Relaxed point defects in KPdSn3 (I4mm)

Each is one defect in a periodic cell, named by the atoms that it adds and removes. Nearby atoms may have rearranged, and its site needn't be the most stable one. Unless it was free, the lattice is the bulk crystal's, which may come from another functional.

One Sn vacancy (K10Pd10Sn29), relaxed in r2SCAN:
49
Lattice="-9.6796 4.8398 0 2.4199 -12.0995 -5.7528 4.8398 -4.8398 11.5056" pbc="T T T"
Sn -0.128 -9.708 -4.605
Sn -2.511 -9.663 -2.808
Sn 0.049 -7.289 -2.787
Sn -4.912 -7.234 -2.775
Sn -2.336 -4.853 -2.829
Pd -2.456 -2.424 -1.652
Pd -2.431 -7.25 -1.642
Pd 2.419 -12.332 -1.512
Pd -7.285 -2.193 -1.524
K 0.052 -9.692 -0.092
K -4.9 -4.838 -0.069
K 0.006 -4.841 -0.023
K -4.897 -0.015 -0.01
Sn -2.428 -7.249 1.035
Sn -2.444 -2.4 1.013
Sn -7.291 2.475 1.034
Sn 2.413 -12.103 1.126
Sn 2.39 -7.289 1.109
Sn -0.017 -2.481 2.844
Sn -2.419 -9.661 2.947
Sn -2.408 -4.835 2.939
Sn -4.811 -2.398 2.921
Sn -7.239 0.002 2.947
Sn -0.019 -12.067 2.971
Sn 2.403 -9.687 3.019
Sn -4.813 -7.271 2.952
Sn -0.039 -7.275 2.97
Sn -2.341 -0.011 2.955
Pd -4.819 -4.834 4.123
Pd 0.013 -4.837 4.14
Pd -4.798 0.015 4.132
Pd 4.851 -14.518 4.215
Pd -0.022 -9.668 4.222
K 2.423 -12.111 5.743
K 2.465 -7.249 5.743
K -2.406 -2.422 5.739
K 7.245 -16.878 5.778
K -2.42 -7.327 5.796
K 2.406 -2.425 5.751
Sn 4.866 -9.728 6.777
Sn 0.022 -4.89 6.802
Sn -4.826 0.018 6.808
Sn 0.123 -9.671 6.889
Sn -2.418 -4.775 8.605
Sn -0.088 -7.269 8.725
Sn 4.828 -7.257 8.679
Sn 2.405 -4.842 8.698
Sn 0.021 -2.435 8.74
Pd -2.428 -2.402 9.884
